Relaxed structures from a DFT study of the asymmetric 48.6° grain boundary (2 -5 0)/(-14 -1 8) (Σ87) in fluorite CoSi2

They can include metastable forms and reference structures, such as a clean host or a free molecule. Learned potentials proposed many of the starting structures, and made any amorphous part.

A form of the boundary (195 Co and 390 Si atoms), relaxed in r2SCAN:
585
Lattice="15.9466 0 0.0057 7.9733 14.3125 0.0065 -1.009 0.3563 32.5211" pbc="T T T"
Co 0 0 0
Co 10.649 0.044 0.115
Si 3.969 4.228 0.232
Si 14.589 4.177 0.206
Si 17.254 4.193 0.183
Si 6.654 4.221 0.277
Si 9.321 4.218 0.289
Si 11.948 4.206 0.273
Co 5.342 8.378 0.497
Co 10.647 8.377 0.507
Co 15.928 8.39 0.493
Si 14.596 12.549 0.662
Si 17.309 12.533 0.693
Si 9.316 12.578 0.728
Si 11.964 12.559 0.717
Si 19.953 12.611 0.832
Co 2.611 2.43 0.878
Si 22.594 12.621 0.862
Co 7.994 2.503 1.049
Co 13.256 2.464 1.032
Si 3.98 6.678 1.228
Si 14.603 6.66 1.216
Si 17.273 6.68 1.228
Si 9.312 6.65 1.272
Si 11.952 6.634 1.252
Si 6.681 6.676 1.253
Co 18.614 10.827 1.442
Co 13.302 10.829 1.478
Co 7.98 10.869 1.541
Si 3.948 0.696 1.588
Si 6.682 0.693 1.569
Si 1.315 0.723 1.725
Si 14.607 0.74 1.743
Si 9.326 0.789 1.823
Si 11.926 0.778 1.879
Co 15.918 4.925 1.915
Co 5.331 4.982 2.008
Co 10.637 4.903 2.063
Si 9.302 9.11 2.231
Si 11.98 9.098 2.217
Si 17.273 9.126 2.209
Si 19.949 9.123 2.214
Si 6.663 9.111 2.263
Si 14.634 9.106 2.252
Co 15.971 13.282 2.342
Si 4.015 3.186 2.501
Co 10.641 13.297 2.49
Si 17.231 3.182 2.599
Co 21.234 13.38 2.618
Si 14.614 3.206 2.725
Si 9.271 3.211 2.842
Si 11.967 3.184 2.825
Si 6.664 3.265 2.75
Co 7.99 7.368 3.033
Co 13.29 7.361 2.976
Co 18.622 7.436 2.989
Co 5.329 1.465 3.216
Si 14.683 11.539 3.154
Si 12.033 11.609 3.205
Si 17.282 11.557 3.156
Si 19.925 11.565 3.196
Si 6.634 11.604 3.273
Si 9.26 11.635 3.253
Co 15.907 1.461 3.508
Si 17.263 5.692 3.592
Co 10.598 1.504 3.718
Si 14.63 5.63 3.693
Si 4.058 5.78 3.729
Si 9.31 5.624 3.776
Si 11.992 5.627 3.792
Si 6.628 5.681 3.79
Co 10.655 9.889 3.927
Si 14.536 14.061 3.861
Co 15.994 9.836 4.035
Co 21.241 9.838 3.966
Si 12.024 14.05 4.11
Si 17.232 13.977 4.128
Co 2.719 3.993 4.182
Si 9.353 14.11 4.175
Si 22.501 14.13 4.339
Si 19.92 14.086 4.393
Co 13.357 3.895 4.538
Co 7.906 3.9 4.635
Si 11.935 8.088 4.671
Si 14.656 8.06 4.676
Si 17.348 8.144 4.723
Si 9.345 8.161 4.706
Si 3.963 2.209 4.776
Si 6.659 8.138 4.768
Si 19.926 8.127 4.808
Co 18.581 12.269 4.891
Si 1.417 2.243 5.011
Co 13.515 12.388 5.003
Si 6.474 2.148 5.119
Co 7.871 12.456 5.077
Si 9.002 1.91 5.3
Si 14.692 2.198 5.317
Si 11.978 2.232 5.405
Co 15.996 6.329 5.424
Si 12.095 10.589 5.528
Co 10.685 6.338 5.592
Co 5.282 6.402 5.628
Si 9.274 10.678 5.577
Si 19.896 10.536 5.694
Si 6.578 10.612 5.684
Co 15.574 14.372 5.732
Si 14.708 10.561 5.752
Co 2.891 0.652 5.888
Si 4.118 4.409 5.914
Si 17.422 4.656 5.923
Si 17.334 10.486 5.855
Si 14.744 4.595 6.249
Si 9.298 4.741 6.248
Si 12.085 4.589 6.318
Si 6.956 5.153 6.347
Co 13.301 8.731 6.402
Co 8.004 9.033 6.434
Si 17.06 12.892 6.419
Co 13.175 0.576 6.475
Si 12.022 13.101 6.519
Si 9.403 13.292 6.462
Co 18.681 8.813 6.688
Si 19.792 12.905 6.693
Si 22.376 12.964 6.823
Co 4.753 2.356 6.867
Si 8.9 7.028 6.901
Si 17.376 7.075 6.949
Co 16.328 2.962 6.979
Co 10.667 11.44 7.124
Si 14.504 12.822 7.068
Si 14.7 7.041 7.201
Si 6.813 1.201 7.388
Si 2.549 2.585 7.444
Si 12.068 6.931 7.366
Si 15.343 1.017 7.485
Si 9.383 2.747 7.504
Co 21.151 11.177 7.456
Si 4.706 7.209 7.686
Co 16.099 11.225 7.714
Co 11.66 2.671 7.795
Si 11.812 9.666 7.76
Co 5.247 4.865 7.937
Si 2.977 5.28 7.871
Si 14.672 9.442 7.94
Co 1.535 0.683 8.019
Si 6.399 9.204 7.975
Co 13.457 5.152 8.145
Si 8.95 10.483 8.211
Si 3.915 0.636 8.352
Si 11.827 0.464 8.457
Si 18.039 12.695 8.505
Co 16.482 8.287 8.627
Si 13.609 2.286 8.741
Si 15.421 4.129 8.722
Co 8.579 8.372 8.729
Co 18.577 10.518 8.671
Si 10.194 12.951 8.692
Si 7.441 4.424 8.813
Co 12.489 12.699 8.781
Si 5.633 2.678 8.864
Co 22.015 14.385 8.965
Co 7.868 2.184 9.111
Si 19.015 8.37 9.108
Co 17.622 4.034 9.225
Si 17.105 6.21 9.224
Si 9.284 6.267 9.177
Si 10.802 8.274 9.333
Si 6.527 12.156 9.376
Co 11.487 6.147 9.542
Si 20.669 10.3 9.48
Si 14.721 12.298 9.467
Si 12.913 10.552 9.61
Si 10.166 1.975 9.722
Co 5.354 8.11 9.701
Si 8.238 14.167 9.73
Si 16.331 14.378 9.774
Si 2.121 1.863 9.927
Si 11.807 3.907 9.866
Si 3.86 3.95 10.015
Co 15.111 10.096 9.973
Co 8.745 11.906 10.039
Si 5.676 5.87 10.098
Co 18.51 14.054 10.175
Si 13.611 5.881 10.281
Co 4.352 1.74 10.44
Co 14.062 3.639 10.44
Si 7.44 7.771 10.522
Si 15.455 7.936 10.55
Si 17.314 9.882 10.469
Si 9.201 9.726 10.606
Co 7.881 5.53 10.735
Si 11.026 11.813 10.718
Si 18.989 11.801 10.658
Co 17.718 7.581 10.828
Si 20.745 13.743 10.788
Si 12.793 13.82 10.809
Si 14.496 1.37 10.949
Si 6.569 1.457 11.001
Si 8.335 3.338 11.148
Si 16.294 3.357 11.114
Co 11.476 9.599 11.104
Si 18.083 5.329 11.336
Si 10.159 5.367 11.332
Co 21.212 11.543 11.255
Co 15.013 13.547 11.368
Si 3.974 7.381 11.468
Si 11.892 7.356 11.496
Co 0.753 1.129 11.562
Co 10.555 3.138 11.645
Si 5.706 9.313 11.686
Si 13.694 9.356 11.702
Co 4.34 5.145 11.839
Si 7.46 11.257 11.861
Si 15.463 11.329 11.873
Co 14.129 7.094 12.042
Si 9.217 13.226 11.984
Si 17.234 13.294 11.993
Si 11.008 0.923 12.113
Si 3.009 0.932 12.15
Si 12.766 2.907 12.238
Co 7.903 9.038 12.321
Si 4.794 2.926 12.356
Si 14.537 4.839 12.429
Co 17.69 11.073 12.381
Si 6.552 4.873 12.485
Co 11.457 13.039 12.54
Co 13.212 0.677 12.678
Si 8.352 6.795 12.669
Si 16.368 6.851 12.655
Si 18.111 8.83 12.768
Co 7.01 2.655 12.883
Si 10.141 8.832 12.86
Co 16.751 4.607 12.989
Si 11.899 10.817 13.026
Si 19.887 10.802 12.99
Si 13.678 12.792 13.121
Si 21.653 12.776 13.141
Co 10.575 6.602 13.211
Si 7.47 0.437 13.302
Si 15.415 0.414 13.321
Si 1.247 2.389 13.444
Si 9.244 2.413 13.427
Co 4.365 8.582 13.38
Si 3.029 4.386 13.617
Si 11.011 4.361 13.583
Co 14.119 10.568 13.574
Co 7.922 12.516 13.72
Si 4.803 6.354 13.771
Si 12.794 6.353 13.79
Co 9.69 0.201 13.865
Co 3.459 2.168 14.039
Si 6.564 8.314 14.018
Si 14.562 8.334 13.963
Si 16.351 10.317 14.117
Co 13.227 4.111 14.15
Si 8.36 10.304 14.172
Si 10.14 12.285 14.297
Si 18.118 12.294 14.295
Co 7.011 6.092 14.384
Si 19.876 14.25 14.435
Si 11.9 14.254 14.449
Co 16.788 8.09 14.512
Si 5.683 1.908 14.616
Si 13.663 1.9 14.586
Si 15.44 3.874 14.749
Co 10.58 10.067 14.741
Si 7.465 3.879 14.783
Si 9.241 5.854 14.945
Si 17.22 5.855 14.903
Co 20.329 12.035 14.868
Co 14.12 14.006 15.026
Si 11.021 7.834 15.114
Si 18.995 7.836 15.117
Co 15.877 1.662 15.184
Co 9.688 3.633 15.321
Si 12.795 9.81 15.304
Si 20.765 9.811 15.284
Co 3.481 5.61 15.504
Si 6.593 11.777 15.452
Si 14.565 11.793 15.462
Si 8.361 13.755 15.608
Si 16.338 13.762 15.595
Co 13.241 7.585 15.682
Si 2.145 1.411 15.766
Si 10.133 1.418 15.762
Si 3.923 3.391 15.931
Si 11.902 3.379 15.892
Co 7.029 9.56 15.899
Co 16.788 11.547 16.012
Si 5.69 5.355 16.114
Si 13.672 5.355 16.052
Si 15.46 7.345 16.246
Co 10.575 13.514 16.19
Co 12.348 1.163 16.332
Si 7.462 7.332 16.275
Si 17.233 9.322 16.407
Co 6.135 3.13 16.51
Si 9.25 9.322 16.47
Co 15.894 5.117 16.622
Si 11.02 11.298 16.629
Si 18.999 11.286 16.591
Co 9.682 7.092 16.839
Si 12.79 13.259 16.759
Si 20.777 13.266 16.756
Si 6.585 0.915 16.926
Si 14.561 0.922 16.913
Co 19.442 9.067 17.018
Si 8.357 2.884 17.06
Si 16.329 2.901 17.07
Si 2.157 4.866 17.237
Si 10.127 4.867 17.217
Co 13.235 11.044 17.201
Co 7.046 13.015 17.338
Si 3.928 6.841 17.404
Si 11.901 6.843 17.407
Co 8.803 0.671 17.495
Si 5.703 8.822 17.619
Si 13.682 8.823 17.576
Co 2.593 2.642 17.653
Si 15.457 10.799 17.738
Co 12.343 4.61 17.78
Si 7.483 10.803 17.773
Si 9.26 12.777 17.936
Si 17.239 12.769 17.906
Co 6.134 6.587 18.009
Si 3.047 0.427 18.086
Si 11.023 0.423 18.072
Co 15.912 8.585 18.137
Si 4.805 2.383 18.226
Si 12.783 2.392 18.224
Si 14.562 4.373 18.349
Si 6.572 4.36 18.404
Co 9.696 10.566 18.371
Si 16.359 6.363 18.503
Co 19.464 12.509 18.483
Si 8.36 6.343 18.559
Si 10.129 8.324 18.731
Co 13.232 14.476 18.657
Co 15.001 2.161 18.801
Si 18.12 8.323 18.75
Co 8.804 4.109 18.947
Si 11.911 10.316 18.939
Si 19.893 10.291 18.904
Co 18.558 6.095 19.141
Si 13.678 12.264 19.094
Si 21.676 12.288 19.078
Si 15.453 14.24 19.22
Si 7.508 14.263 19.2
Co 12.347 8.075 19.311
Si 1.27 1.901 19.38
Si 9.244 1.885 19.401
Si 3.035 3.875 19.531
Si 11.023 3.86 19.495
Co 6.172 10.07 19.532
Co 15.913 12.022 19.638
Si 12.782 5.845 19.661
Si 4.812 5.847 19.753
Co 9.711 14 19.844
Si 6.555 7.826 19.866
Si 14.57 7.882 19.853
Co 11.465 1.638 19.982
Si 16.371 9.804 20.036
Co 5.232 3.604 20.14
Si 8.385 9.838 20.092
Co 15.019 5.64 20.2
Si 18.129 11.751 20.165
Si 10.156 11.77 20.283
Si 19.914 13.745 20.371
Si 11.915 13.754 20.409
Si 5.688 1.384 20.529
Si 13.706 1.451 20.538
Co 8.794 7.583 20.479
Si 7.459 3.348 20.649
Si 15.462 3.42 20.661
Co 18.583 9.532 20.682
Si 9.228 5.321 20.819
Si 17.217 5.364 20.835
Co 12.367 11.539 20.877
Si 11.031 7.321 21.026
Co 22.169 13.548 20.96
Si 18.949 7.296 21.054
Co 7.91 1.13 21.153
Si 4.84 9.348 21.186
Si 12.763 9.31 21.189
Co 1.71 3.134 21.266
Co 11.447 5.078 21.417
Si 6.628 11.321 21.407
Si 14.587 11.339 21.373
Si 16.354 13.22 21.521
Si 8.426 13.307 21.572
Si 2.177 0.934 21.733
Si 10.13 0.857 21.712
Co 5.204 7.096 21.693
Si 11.897 2.864 21.803
Co 15.041 9.147 21.787
Si 3.933 2.876 21.863
Si 13.721 4.951 21.916
Si 7.468 6.741 21.972
Si 15.482 6.906 21.999
Si 5.609 4.795 22.052
Co 8.86 11.038 22.082
Co 18.571 12.937 22.082
Si 9.312 8.796 22.24
Co 4.412 0.623 22.347
Si 17.247 8.807 22.424
Co 14.177 2.771 22.482
Co 7.811 4.581 22.549
Si 19.063 10.727 22.506
Si 20.802 12.814 22.595
Si 6.591 0.299 22.748
Si 11.116 10.77 22.655
Si 14.684 0.51 22.791
Co 17.568 6.567 22.821
Si 12.757 12.702 22.799
Si 10.01 4.125 22.911
Si 2.253 4.377 23.042
Co 11.435 8.53 22.979
Si 8.202 2.379 23.054
Si 16.395 2.521 23.145
Si 12.12 6.403 23.189
Si 13.638 8.41 23.344
Si 5.818 8.467 23.298
Co 5.3 10.643 23.297
Si 3.907 6.307 23.413
Co 15.054 12.493 23.41
Co 0.907 0.292 23.556
Co 10.434 1.978 23.74
Si 15.482 10.253 23.709
Si 17.29 11.999 23.657
Si 12.728 1.726 23.829
Co 14.344 6.305 23.792
Si 7.502 10.548 23.799
Si 9.313 12.391 23.78
Co 4.346 4.159 23.851
Co 6.44 6.39 23.894
Si 4.883 1.982 24.017
Si 11.095 14.213 24.065
Si 19.008 14.041 24.169
Si 13.973 4.194 24.31
Co 9.466 9.525 24.377
Si 16.524 5.473 24.546
Co 21.388 13.994 24.503
Si 8.25 5.235 24.581
Co 17.676 9.812 24.584
Si 19.945 9.397 24.65
Co 11.263 12.006 24.726
Co 6.824 3.452 24.807
Si 11.111 5.012 24.762
Si 18.217 7.468 24.835
Si 13.54 11.93 25.017
Si 7.58 13.66 25.037
Co 1.771 3.5 25.066
Si 20.374 12.092 25.078
Si 16.11 13.476 25.134
Si 10.854 7.746 25.155
Si 8.223 7.636 25.321
Co 12.256 3.237 25.398
Si 8.419 1.856 25.453
Co 6.595 11.715 25.543
Si 5.546 7.602 25.573
Si 14.022 7.649 25.62
Si 0.546 1.713 25.698
Co 18.17 12.321 25.654
Si 3.131 1.772 25.828
Co 4.241 5.864 25.834
Si 10.901 1.576 26.003
Co 9.748 14.101 26.046
Si 13.519 1.385 26.059
Si 5.862 1.785 26.102
Co 14.919 5.644 26.087
Co 9.622 5.946 26.119
Si 15.966 9.524 26.175
Si 10.838 10.088 26.203
Si 13.624 9.936 26.273
Si 8.179 10.082 26.272
Si 5.5 10.021 26.599
Si 18.805 10.268 26.607
Co 20.032 14.025 26.633
Si 5.589 4.191 26.667
Co 7.348 0.305 26.79
Si 3.026 4.141 26.827
Si 8.214 4.116 26.769
Si 16.344 4.065 26.837
Si 13.649 3.999 26.944
Co 12.238 8.339 26.929
Co 17.64 8.275 26.894
Si 10.828 4.088 26.994
Co 6.926 8.348 27.097
Si 10.945 12.446 27.117
Si 8.231 12.479 27.204
Si 13.92 12.767 27.221
Co 15.052 2.221 27.444
Si 16.449 12.529 27.402
Co 9.407 2.289 27.518
Si 21.506 12.434 27.511
Co 4.341 2.408 27.63
Si 2.997 6.55 27.714
Si 18.96 12.468 27.746
Si 5.574 6.533 27.798
Si 13.577 6.516 27.816
Si 16.264 6.539 27.753
Si 8.266 6.617 27.845
Si 10.988 6.589 27.85
Co 15.016 10.777 27.886
Co 9.566 10.782 27.983
Si 3.002 0.591 28.128
Si 0.421 0.547 28.183
Si 13.569 0.567 28.346
Co 20.204 10.684 28.339
Si 10.898 0.627 28.412
Si 5.691 0.7 28.394
Co 6.928 4.841 28.486
Co 1.682 4.839 28.556
Co 12.267 4.788 28.594
Si 8.387 0.616 28.66
Si 16.295 8.996 28.731
Si 10.93 9.05 28.729
Si 13.612 9.053 28.745
Si 18.865 8.897 28.792
Si 8.293 9.047 28.828
Co 12.325 13.173 28.803
Si 5.659 8.985 28.93
Co 7.016 13.216 29.013
Si 16.289 3.073 29.248
Si 13.662 3.042 29.268
Si 2.997 3.112 29.325
Si 10.889 3.068 29.316
Co 17.594 13.212 29.305
Si 5.641 3.12 29.366
Si 8.24 3.138 29.368
Co 4.3 7.241 29.532
Co 9.632 7.316 29.545
Co 14.932 7.309 29.488
Si 10.955 11.493 29.696
Si 13.652 11.466 29.68
Si 16.258 11.413 29.771
Si 8.309 11.471 29.796
Co 1.689 1.297 29.903
Si 5.692 11.495 29.923
Co 12.282 1.38 30.031
Si 18.908 11.491 30.021
Co 6.952 1.395 30.179
Si 2.973 5.554 30.307
Si 5.65 5.551 30.313
Si 8.289 5.571 30.27
Si 10.943 5.579 30.304
Si 13.62 5.567 30.29
Si 16.259 5.566 30.258
Co 17.591 9.695 30.513
Co 12.286 9.774 30.458
Co 7.005 9.752 30.606
Si 10.997 13.899 30.643
Si 13.596 13.888 30.698
Si 8.315 13.937 30.778
Si 21.607 13.954 30.797
Si 18.975 13.981 30.933
Co 9.621 3.848 31.043
Co 14.943 3.808 30.981
Si 16.24 13.984 30.953
Co 4.308 3.85 31.08
Si 13.61 8.027 31.25
Si 5.649 7.997 31.293
Si 8.319 8.017 31.305
Si 10.97 8.043 31.269
Si 16.242 8.001 31.268
Si 18.942 7.999 31.293
Co 9.666 12.213 31.489
Co 14.928 12.174 31.472
Co 20.312 12.247 31.643
Si 0.328 2.056 31.659
Si 2.97 2.066 31.689
Si 5.613 2.145 31.829
Si 10.959 2.118 31.805
Si 13.606 2.099 31.793
Si 8.327 2.128 31.86
Co 6.995 6.287 32.029
Co 12.276 6.3 32.014
Co 17.581 6.299 32.025
Si 10.974 10.471 32.248
Si 13.602 10.459 32.233
Si 16.268 10.456 32.244
Si 18.954 10.449 32.289
Si 5.669 10.484 32.338
Si 8.333 10.5 32.316
Co 12.274 14.633 32.406
